Relaxed structures from a DFT study of a neutral Sn atom on Si's site in clean Si(001)-2×1, strained by +1.5% in its plane

They can include metastable forms and reference structures, such as a clean host or a free molecule. Learned potentials proposed many of the starting structures, and made any amorphous part.

A slab (H32Si223Sn), relaxed in r2SCAN+rVV10 with the first 64 atoms held:
256
Lattice="15.6054 0 0 0 15.6054 0 0 0 30" pbc="T T F"
H 1.144 1.951 6
H 2.758 1.951 6
H 5.045 1.951 6
H 6.659 1.951 6
H 8.946 1.951 6
H 10.56 1.951 6
H 12.848 1.951 6
H 14.462 1.951 6
H 1.144 5.852 6
H 2.758 5.852 6
H 5.045 5.852 6
H 6.659 5.852 6
H 8.946 5.852 6
H 10.56 5.852 6
H 12.848 5.852 6
H 14.462 5.852 6
H 1.144 9.753 6
H 2.758 9.753 6
H 5.045 9.753 6
H 6.659 9.753 6
H 8.946 9.753 6
H 10.56 9.753 6
H 12.848 9.753 6
H 14.462 9.753 6
H 1.144 13.655 6
H 2.758 13.655 6
H 5.045 13.655 6
H 6.659 13.655 6
H 8.946 13.655 6
H 10.56 13.655 6
H 12.848 13.655 6
H 14.462 13.655 6
Si 0 1.951 6.955
Si 3.901 1.951 6.955
Si 7.803 1.951 6.955
Si 11.704 1.951 6.955
Si 0 5.852 6.955
Si 3.901 5.852 6.955
Si 7.803 5.852 6.955
Si 11.704 5.852 6.955
Si 0 9.753 6.955
Si 3.901 9.753 6.955
Si 7.803 9.753 6.955
Si 11.704 9.753 6.955
Si 0 13.655 6.955
Si 3.901 13.655 6.955
Si 7.803 13.655 6.955
Si 11.704 13.655 6.955
Si 0 0 8.3
Si 3.901 0 8.3
Si 7.803 0 8.3
Si 11.704 0 8.3
Si 0 3.901 8.3
Si 3.901 3.901 8.3
Si 7.803 3.901 8.3
Si 11.704 3.901 8.3
Si 0 7.803 8.3
Si 3.901 7.803 8.3
Si 7.803 7.803 8.3
Si 11.704 7.803 8.3
Si 0 11.704 8.3
Si 3.901 11.704 8.3
Si 7.803 11.704 8.3
Si 11.704 11.704 8.3
Si 5.853 -0.001 9.647
Si 9.753 -0.001 9.64
Si 1.95 3.901 9.639
Si 5.852 3.901 9.648
Si 9.753 3.901 9.64
Si 13.655 3.901 9.646
Si 1.95 7.803 9.639
Si 5.852 7.803 9.648
Si 9.754 7.803 9.64
Si 13.656 7.803 9.646
Si 1.948 11.708 9.636
Si 5.852 11.705 9.647
Si 9.752 11.705 9.64
Si 13.657 11.708 9.644
Si 1.949 15.602 9.636
Si 13.657 15.602 9.644
Si 1.945 1.945 10.972
Si 5.852 1.949 10.995
Si 9.753 1.949 10.98
Si 13.661 1.945 10.987
Si 1.949 5.852 10.979
Si 5.851 5.852 10.995
Si 9.755 5.852 10.98
Si 13.657 5.852 10.993
Si 1.945 9.76 10.972
Si 5.852 9.755 10.995
Si 9.754 9.755 10.98
Si 13.661 9.759 10.987
Si 1.951 13.655 10.981
Si 5.852 13.655 10.996
Si 9.753 13.655 10.982
Si 13.655 13.655 10.996
Si 0.009 1.947 12.331
Si 3.883 1.94 12.318
Si 11.705 1.941 12.319
Si 7.811 1.95 12.334
Si 0.009 5.852 12.333
Si 3.89 5.852 12.33
Si 7.811 5.852 12.331
Si 11.698 5.852 12.33
Si 0.009 9.755 12.331
Si 3.883 9.766 12.318
Si 7.811 9.752 12.334
Si 11.705 9.765 12.319
Si 0.009 13.655 12.333
Si 3.893 13.654 12.334
Si 7.811 13.655 12.335
Si 11.696 13.655 12.334
Si 0.009 -0.001 13.68
Si 3.883 -0.001 13.677
Si 7.811 0 13.681
Si 11.689 0 13.677
Si 0.018 3.898 13.676
Si 3.877 3.885 13.656
Si 7.819 3.904 13.677
Si 11.711 3.886 13.657
Si 0.01 7.805 13.677
Si 3.869 7.82 13.655
Si 7.812 7.8 13.679
Si 11.703 7.818 13.656
Si 0.017 11.704 13.678
Si 3.892 11.705 13.679
Si 7.819 11.703 13.68
Si 11.697 11.705 13.679
Si 5.845 0 14.998
Si 13.649 -0.001 14.997
Si 5.834 3.881 14.966
Si 9.781 3.883 15.023
Si 13.664 3.899 14.994
Si 5.822 7.824 14.966
Si 9.774 7.821 15.023
Si 13.652 7.805 14.994
Si 5.857 11.704 14.999
Si 13.662 11.705 14.996
Si 1.946 -0.001 15.052
Si 9.75 0 15.052
Si 1.953 3.899 15.051
Si 1.945 7.804 15.051
Si 1.955 11.705 15.052
Si 9.758 11.703 15.052
Si 5.711 5.853 16.232
Si 13.656 1.949 16.33
Si 5.848 1.95 16.334
Si 9.891 5.852 16.318
Si 13.678 5.852 16.328
Si 5.849 9.754 16.335
Si 13.657 9.755 16.33
Si 5.852 13.655 16.333
Si 13.655 13.654 16.332
Si 1.95 1.949 16.409
Si 9.755 1.951 16.411
Si 1.933 5.851 16.411
Si 1.95 9.754 16.409
Si 9.756 9.754 16.412
Si 1.951 13.654 16.411
Si 9.754 13.655 16.41
Si 3.94 1.948 17.718
Si 7.759 1.91 17.719
Si 11.747 1.948 17.714
Si 15.564 1.948 17.716
Si 3.906 5.851 17.718
Sn 7.759 5.857 17.726
Si 11.789 5.85 17.715
Si 15.566 5.852 17.719
Si 3.94 9.757 17.718
Si 7.761 9.793 17.721
Si 11.748 9.758 17.714
Si 15.564 9.753 17.716
Si 3.943 13.653 17.718
Si 7.762 13.657 17.719
Si 11.746 13.653 17.716
Si 15.564 13.655 17.718
Si 11.788 -0.002 19.058
Si 15.572 -0.001 19.066
Si 3.936 3.896 19.067
Si 11.736 3.896 19.061
Si 15.52 3.897 19.06
Si 3.99 7.807 19.06
Si 11.791 7.808 19.055
Si 15.574 7.804 19.065
Si 3.933 11.705 19.069
Si 7.716 11.725 19.066
Si 11.735 11.705 19.066
Si 15.52 11.703 19.059
Si 3.986 15.603 19.062
Si 7.769 15.587 19.071
Si 7.71 3.758 19.164
Si 7.772 7.951 19.176
Si 1.986 -0.001 20.281
Si 9.792 0.004 20.283
Si 1.916 3.898 20.281
Si 9.736 3.88 20.311
Si 1.989 7.806 20.281
Si 9.816 7.838 20.317
Si 1.913 11.704 20.282
Si 9.719 11.711 20.286
Si 13.682 -0.001 20.528
Si 13.623 3.895 20.529
Si 13.684 7.804 20.528
Si 5.818 11.706 20.538
Si 13.624 11.702 20.529
Si 5.877 15.602 20.538
Si 5.799 3.871 20.571
Si 5.86 7.832 20.571
Si 1.952 1.948 21.601
Si 9.777 1.94 21.626
Si 1.952 5.852 21.591
Si 9.752 5.858 21.592
Si 1.953 9.755 21.6
Si 9.775 9.78 21.634
Si 1.946 13.655 21.597
Si 9.753 13.662 21.597
Si 13.652 1.945 21.927
Si 13.652 5.85 21.917
Si 5.854 5.851 21.93
Si 13.656 9.753 21.926
Si 5.847 13.654 21.933
Si 13.649 13.653 21.919
Si 5.835 1.93 21.959
Si 5.835 9.771 21.959
Si 7.927 2.044 23.147
Si 0.12 2.05 23.134
Si 0.121 5.749 23.127
Si 7.931 5.753 23.136
Si 3.775 5.95 23.136
Si 11.579 5.945 23.129
Si 0.122 9.858 23.136
Si 7.926 13.549 23.14
Si 0.112 13.551 23.131
Si 11.578 13.747 23.133
Si 3.768 13.753 23.145
Si 3.764 1.828 23.164
Si 11.596 1.824 23.168
Si 3.766 9.66 23.163
Si 11.604 9.652 23.176
Si 7.924 9.866 23.156
Si 2.895 3.894 23.867
Si 10.712 3.885 23.866
Si 0.997 7.802 23.861
Si 8.806 7.809 23.868
Si 2.876 11.708 23.881
Si 10.709 11.695 23.884
Si 0.989 15.599 23.868
Si 8.81 15.596 23.875
Si 0.67 3.902 24.544
Si 8.487 3.901 24.545
Si 3.217 7.795 24.554
Si 11.03 7.788 24.555
Si 0.65 11.708 24.556
Si 8.477 11.711 24.574
Si 3.206 15.589 24.572
Si 11.034 15.578 24.576

A slab (H32Si223Sn), relaxed in r2SCAN+rVV10 with the first 64 atoms held:
256
Lattice="15.6054 0 0 0 15.6054 0 0 0 30" pbc="T T F"
H 1.144 1.951 6
H 2.758 1.951 6
H 5.045 1.951 6
H 6.659 1.951 6
H 8.946 1.951 6
H 10.56 1.951 6
H 12.848 1.951 6
H 14.462 1.951 6
H 1.144 5.852 6
H 2.758 5.852 6
H 5.045 5.852 6
H 6.659 5.852 6
H 8.946 5.852 6
H 10.56 5.852 6
H 12.848 5.852 6
H 14.462 5.852 6
H 1.144 9.753 6
H 2.758 9.753 6
H 5.045 9.753 6
H 6.659 9.753 6
H 8.946 9.753 6
H 10.56 9.753 6
H 12.848 9.753 6
H 14.462 9.753 6
H 1.144 13.655 6
H 2.758 13.655 6
H 5.045 13.655 6
H 6.659 13.655 6
H 8.946 13.655 6
H 10.56 13.655 6
H 12.848 13.655 6
H 14.462 13.655 6
Si 0 1.951 6.955
Si 3.901 1.951 6.955
Si 7.803 1.951 6.955
Si 11.704 1.951 6.955
Si 0 5.852 6.955
Si 3.901 5.852 6.955
Si 7.803 5.852 6.955
Si 11.704 5.852 6.955
Si 0 9.753 6.955
Si 3.901 9.753 6.955
Si 7.803 9.753 6.955
Si 11.704 9.753 6.955
Si 0 13.655 6.955
Si 3.901 13.655 6.955
Si 7.803 13.655 6.955
Si 11.704 13.655 6.955
Si 0 0 8.3
Si 3.901 0 8.3
Si 7.803 0 8.3
Si 11.704 0 8.3
Si 0 3.901 8.3
Si 3.901 3.901 8.3
Si 7.803 3.901 8.3
Si 11.704 3.901 8.3
Si 0 7.803 8.3
Si 3.901 7.803 8.3
Si 7.803 7.803 8.3
Si 11.704 7.803 8.3
Si 0 11.704 8.3
Si 3.901 11.704 8.3
Si 7.803 11.704 8.3
Si 11.704 11.704 8.3
Si 5.852 -0.001 9.647
Si 9.752 -0.001 9.64
Si 1.95 3.901 9.639
Si 5.852 3.901 9.648
Si 9.754 3.901 9.64
Si 13.656 3.901 9.646
Si 1.95 7.803 9.639
Si 5.852 7.803 9.648
Si 9.753 7.803 9.64
Si 13.655 7.803 9.646
Si 1.949 11.708 9.636
Si 5.853 11.705 9.647
Si 9.753 11.705 9.64
Si 13.657 11.708 9.644
Si 1.948 15.601 9.636
Si 13.657 15.602 9.644
Si 1.945 1.944 10.972
Si 5.852 1.949 10.995
Si 9.754 1.949 10.98
Si 13.661 1.945 10.987
Si 1.949 5.852 10.979
Si 5.851 5.852 10.994
Si 9.755 5.852 10.98
Si 13.657 5.852 10.993
Si 1.945 9.759 10.972
Si 5.852 9.755 10.995
Si 9.753 9.755 10.98
Si 13.661 9.759 10.987
Si 1.951 13.655 10.981
Si 5.852 13.655 10.996
Si 9.753 13.655 10.982
Si 13.655 13.655 10.996
Si 0.009 1.948 12.331
Si 3.883 1.939 12.318
Si 11.705 1.94 12.319
Si 7.811 1.951 12.334
Si 0.009 5.851 12.333
Si 3.89 5.852 12.33
Si 7.811 5.851 12.331
Si 11.699 5.853 12.33
Si 0.009 9.756 12.331
Si 3.883 9.765 12.318
Si 7.811 9.753 12.334
Si 11.705 9.764 12.319
Si 0.009 13.654 12.333
Si 3.893 13.655 12.334
Si 7.811 13.654 12.335
Si 11.696 13.655 12.334
Si 0.017 -0.001 13.678
Si 3.892 0 13.679
Si 7.819 0 13.68
Si 11.697 0 13.679
Si 0.01 3.899 13.677
Si 3.869 3.885 13.655
Si 7.812 3.904 13.679
Si 11.703 3.886 13.656
Si 0.017 7.805 13.676
Si 3.877 7.819 13.656
Si 7.819 7.799 13.677
Si 11.711 7.818 13.657
Si 0.009 11.705 13.68
Si 3.883 11.705 13.677
Si 7.811 11.703 13.681
Si 11.689 11.705 13.677
Si 5.857 0 14.999
Si 13.662 -0.001 14.996
Si 5.822 3.88 14.966
Si 9.773 3.883 15.023
Si 13.652 3.899 14.994
Si 5.834 7.823 14.966
Si 9.781 7.821 15.023
Si 13.664 7.805 14.994
Si 5.845 11.704 14.998
Si 13.649 11.705 14.997
Si 1.955 -0.001 15.052
Si 9.758 0 15.052
Si 1.945 3.9 15.051
Si 1.953 7.805 15.051
Si 1.946 11.705 15.052
Si 9.75 11.704 15.052
Si 5.711 5.851 16.232
Si 13.656 1.949 16.329
Si 5.849 1.95 16.335
Si 9.891 5.852 16.318
Si 13.678 5.852 16.328
Si 5.848 9.754 16.333
Si 13.656 9.755 16.329
Si 5.852 13.654 16.334
Si 13.655 13.655 16.332
Si 1.95 1.95 16.409
Si 9.756 1.95 16.411
Si 1.933 5.853 16.411
Si 1.95 9.755 16.409
Si 9.755 9.753 16.412
Si 1.951 13.655 16.411
Si 9.754 13.655 16.41
Si 3.94 1.946 17.718
Si 7.761 1.911 17.721
Si 11.748 1.945 17.714
Si 15.564 1.952 17.715
Sn 7.759 5.848 17.727
Si 3.906 5.852 17.718
Si 11.788 5.853 17.715
Si 15.566 5.853 17.719
Si 3.94 9.755 17.718
Si 7.759 9.795 17.719
Si 11.748 9.755 17.714
Si 15.564 9.757 17.716
Si 3.943 13.656 17.718
Si 7.762 13.653 17.72
Si 11.746 13.656 17.716
Si 15.564 13.655 17.718
Si 3.933 -0.001 19.069
Si 11.735 -0.001 19.066
Si 15.52 0.002 19.059
Si 3.989 3.896 19.06
Si 11.791 3.895 19.055
Si 15.574 3.9 19.065
Si 3.936 7.808 19.067
Si 11.736 7.807 19.061
Si 15.52 7.807 19.06
Si 3.986 11.706 19.062
Si 7.769 11.723 19.071
Si 11.789 11.705 19.058
Si 15.572 11.705 19.065
Si 7.716 15.585 19.066
Si 7.771 3.754 19.176
Si 7.71 7.947 19.165
Si 1.913 0 20.282
Si 1.988 3.898 20.281
Si 9.816 3.867 20.317
Si 1.916 7.807 20.281
Si 9.736 7.824 20.311
Si 1.986 11.705 20.281
Si 9.792 11.7 20.284
Si 9.719 15.599 20.286
Si 13.624 0.002 20.528
Si 13.683 3.9 20.528
Si 13.622 7.808 20.529
Si 5.877 11.707 20.538
Si 13.682 11.706 20.528
Si 5.818 15.603 20.538
Si 5.859 3.873 20.571
Si 5.799 7.832 20.572
Si 1.953 1.949 21.601
Si 9.774 1.924 21.634
Si 9.751 5.846 21.592
Si 1.952 5.852 21.591
Si 1.952 9.756 21.601
Si 9.778 9.764 21.627
Si 9.754 13.648 21.596
Si 1.946 13.655 21.596
Si 13.656 1.951 21.927
Si 5.853 5.853 21.93
Si 13.652 5.854 21.916
Si 13.652 9.759 21.927
Si 5.846 13.655 21.933
Si 13.649 13.657 21.919
Si 5.835 1.933 21.959
Si 5.834 9.774 21.96
Si 0.122 1.844 23.137
Si 3.774 5.756 23.136
Si 11.579 5.76 23.128
Si 7.93 5.95 23.136
Si 0.121 5.954 23.126
Si 0.12 9.652 23.134
Si 7.927 9.659 23.147
Si 3.767 13.558 23.144
Si 11.578 13.564 23.133
Si 0.113 13.757 23.131
Si 7.926 13.759 23.139
Si 7.923 1.837 23.156
Si 3.766 2.045 23.163
Si 11.604 2.054 23.176
Si 3.764 9.878 23.164
Si 11.597 9.882 23.169
Si 10.709 0.011 23.884
Si 0.996 3.9 23.862
Si 8.805 3.893 23.868
Si 2.894 7.812 23.867
Si 10.712 7.821 23.867
Si 0.989 11.708 23.868
Si 8.81 11.712 23.875
Si 2.877 15.603 23.881
Si 0.669 7.8 24.544
Si 8.487 7.802 24.545
Si 3.216 3.91 24.554
Si 11.03 3.918 24.554
Si 3.206 11.722 24.573
Si 11.034 11.733 24.576
Si 0.651 15.599 24.556
Si 8.477 15.597 24.574

A slab (H32Si223Sn), relaxed in r2SCAN+rVV10 with the first 64 atoms held:
256
Lattice="15.6054 0 0 0 15.6054 0 0 0 30" pbc="T T F"
H 1.144 1.951 6
H 2.758 1.951 6
H 5.045 1.951 6
H 6.659 1.951 6
H 8.946 1.951 6
H 10.56 1.951 6
H 12.848 1.951 6
H 14.462 1.951 6
H 1.144 5.852 6
H 2.758 5.852 6
H 5.045 5.852 6
H 6.659 5.852 6
H 8.946 5.852 6
H 10.56 5.852 6
H 12.848 5.852 6
H 14.462 5.852 6
H 1.144 9.753 6
H 2.758 9.753 6
H 5.045 9.753 6
H 6.659 9.753 6
H 8.946 9.753 6
H 10.56 9.753 6
H 12.848 9.753 6
H 14.462 9.753 6
H 1.144 13.655 6
H 2.758 13.655 6
H 5.045 13.655 6
H 6.659 13.655 6
H 8.946 13.655 6
H 10.56 13.655 6
H 12.848 13.655 6
H 14.462 13.655 6
Si 0 1.951 6.955
Si 3.901 1.951 6.955
Si 7.803 1.951 6.955
Si 11.704 1.951 6.955
Si 0 5.852 6.955
Si 3.901 5.852 6.955
Si 7.803 5.852 6.955
Si 11.704 5.852 6.955
Si 0 9.753 6.955
Si 3.901 9.753 6.955
Si 7.803 9.753 6.955
Si 11.704 9.753 6.955
Si 0 13.655 6.955
Si 3.901 13.655 6.955
Si 7.803 13.655 6.955
Si 11.704 13.655 6.955
Si 0 0 8.3
Si 3.901 0 8.3
Si 7.803 0 8.3
Si 11.704 0 8.3
Si 0 3.901 8.3
Si 3.901 3.901 8.3
Si 7.803 3.901 8.3
Si 11.704 3.901 8.3
Si 0 7.803 8.3
Si 3.901 7.803 8.3
Si 7.803 7.803 8.3
Si 11.704 7.803 8.3
Si 0 11.704 8.3
Si 3.901 11.704 8.3
Si 7.803 11.704 8.3
Si 11.704 11.704 8.3
Si 1.951 0 9.641
Si 5.851 0 9.649
Si 9.755 0 9.641
Si 13.655 0 9.649
Si 1.95 3.901 9.642
Si 5.843 3.888 9.637
Si 9.762 3.888 9.629
Si 13.654 3.902 9.65
Si 1.951 7.803 9.643
Si 5.854 7.803 9.65
Si 9.752 7.803 9.642
Si 1.95 11.704 9.642
Si 5.843 11.717 9.637
Si 9.762 11.717 9.629
Si 13.654 11.704 9.65
Si 13.655 7.803 9.651
Si 5.851 1.947 11
Si 9.754 1.947 10.986
Si 1.95 1.95 10.984
Si 13.655 1.95 10.998
Si 5.834 5.831 10.974
Si 9.771 5.831 10.96
Si 1.95 5.852 10.985
Si 13.655 5.852 11
Si 1.95 9.754 10.986
Si 5.834 9.774 10.974
Si 9.771 9.774 10.96
Si 13.655 9.753 11
Si 1.95 13.655 10.984
Si 5.851 13.658 11
Si 9.754 13.658 10.986
Si 13.655 13.655 10.998
Si 7.811 5.716 12.248
Si 7.811 9.889 12.248
Si 0.009 1.95 12.338
Si 3.891 1.95 12.338
Si 7.811 1.929 12.34
Si 11.697 1.95 12.338
Si 3.891 5.849 12.341
Si 11.696 5.849 12.342
Si 0.009 5.852 12.34
Si 0.008 9.752 12.34
Si 3.891 9.757 12.341
Si 11.696 9.756 12.342
Si 0.009 13.655 12.338
Si 3.891 13.656 12.338
Si 7.811 13.676 12.34
Si 11.697 13.656 12.338
Si 0.009 0 13.685
Si 3.884 0 13.685
Si 7.811 0 13.691
Si 11.689 0 13.684
Si 0.017 3.9 13.684
Si 3.889 3.899 13.686
Si 7.819 3.861 13.686
Si 11.699 3.899 13.686
Si 0.008 7.802 13.688
Si 3.842 7.803 13.687
Sn 7.814 7.802 13.699
Si 11.727 7.803 13.69
Si 0.017 11.704 13.684
Si 3.889 11.707 13.686
Si 7.819 11.743 13.686
Si 11.699 11.707 13.686
Si 5.844 0 15.006
Si 13.65 0 15.004
Si 5.854 3.901 15.004
Si 13.663 3.9 15.005
Si 13.669 7.803 15.009
Si 5.854 11.704 15.004
Si 13.663 11.705 15.005
Si 1.946 0 15.059
Si 9.752 0 15.06
Si 1.953 3.9 15.06
Si 9.763 3.901 15.059
Si 1.925 7.803 15.064
Si 5.701 7.803 15.108
Si 1.953 11.705 15.06
Si 9.763 11.704 15.059
Si 9.894 7.803 15.166
Si 13.656 1.95 16.339
Si 5.849 1.951 16.34
Si 13.658 5.848 16.342
Si 13.658 9.757 16.343
Si 5.849 13.654 16.34
Si 13.656 13.656 16.339
Si 1.95 1.95 16.418
Si 9.757 1.951 16.418
Si 1.948 5.849 16.422
Si 5.826 5.831 16.373
Si 1.948 9.757 16.421
Si 5.826 9.774 16.373
Si 1.95 13.656 16.418
Si 9.757 13.654 16.418
Si 9.781 5.83 16.453
Si 9.782 9.775 16.453
Si 15.564 1.949 17.725
Si 3.94 1.951 17.727
Si 7.762 1.95 17.721
Si 11.749 1.95 17.727
Si 15.564 5.85 17.729
Si 7.762 5.855 17.725
Si 7.763 9.751 17.725
Si 15.564 9.757 17.729
Si 3.94 13.654 17.726
Si 7.762 13.656 17.721
Si 11.749 13.654 17.726
Si 15.564 13.657 17.725
Si 3.926 5.832 17.751
Si 11.765 5.832 17.751
Si 3.926 9.772 17.751
Si 11.765 9.772 17.751
Si 3.985 0 19.067
Si 7.771 0 19.069
Si 11.792 0 19.068
Si 15.573 0 19.074
Si 3.922 3.888 19.092
Si 7.718 3.901 19.065
Si 11.75 3.888 19.092
Si 15.519 3.898 19.071
Si 3.983 7.802 19.07
Si 7.771 7.803 19.074
Si 11.795 7.802 19.071
Si 15.572 7.803 19.073
Si 3.922 11.717 19.092
Si 7.718 11.705 19.065
Si 11.75 11.717 19.092
Si 15.519 11.709 19.071
Si 1.986 0 20.29
Si 9.79 0 20.284
Si 1.906 3.893 20.302
Si 9.718 3.899 20.287
Si 1.984 7.803 20.29
Si 9.792 7.802 20.285
Si 1.906 11.713 20.302
Si 9.719 11.707 20.287
Si 5.882 0 20.534
Si 13.686 0 20.541
Si 5.823 3.898 20.538
Si 5.88 7.803 20.536
Si 13.688 7.803 20.542
Si 5.823 11.706 20.538
Si 13.634 3.892 20.552
Si 13.634 11.712 20.552
Si 1.946 1.944 21.614
Si 9.753 1.948 21.602
Si 1.948 5.851 21.605
Si 9.755 5.851 21.6
Si 1.948 9.754 21.605
Si 9.755 9.754 21.599
Si 1.947 13.662 21.614
Si 9.754 13.657 21.602
Si 5.853 1.949 21.93
Si 13.66 1.945 21.942
Si 5.852 5.851 21.928
Si 13.658 5.851 21.935
Si 5.852 9.754 21.928
Si 13.658 9.754 21.934
Si 5.853 13.656 21.93
Si 13.66 13.661 21.942
Si 3.781 1.845 23.146
Si 11.58 1.846 23.144
Si 7.925 2.051 23.142
Si 0.124 5.748 23.149
Si 7.926 5.748 23.139
Si 3.779 5.955 23.141
Si 11.582 5.955 23.141
Si 3.779 9.652 23.14
Si 11.581 9.652 23.141
Si 0.124 9.856 23.149
Si 7.926 9.856 23.138
Si 7.926 13.553 23.142
Si 3.782 13.762 23.147
Si 11.581 13.761 23.144
Si 0.124 2.046 23.159
Si 0.124 13.558 23.16
Si 1.01 -0.001 23.89
Si 8.805 -0.001 23.871
Si 2.904 3.9 23.87
Si 10.701 3.901 23.867
Si 1.005 7.802 23.874
Si 8.805 7.802 23.865
Si 2.903 11.707 23.869
Si 10.702 11.706 23.867
Si 3.241 0.001 24.572
Si 11.029 0.001 24.563
Si 0.681 3.9 24.563
Si 8.477 3.901 24.555
Si 3.231 7.803 24.557
Si 11.028 7.803 24.556
Si 0.68 11.703 24.564
Si 8.478 11.703 24.555
